Relaxed crystal structures

Ti6CrCo5 (Cmmm), relaxed in r2SCAN:
{"group": "Cmmm", "cell": {"a": 4.228, "b": 12.655, "c": 5.965}, "sites": [["Ti", "4k", 0, 0, 0.2475], ["Ti", "8n", 0, 0.3348, 0.2488], ["Cr", "2b", 0.5, 0, 0], ["Co", "2c", 0.5, 0, 0.5], ["Co", "4i", 0, 0.1678, 0], ["Co", "4j", 0, 0.1674, 0.5]]}
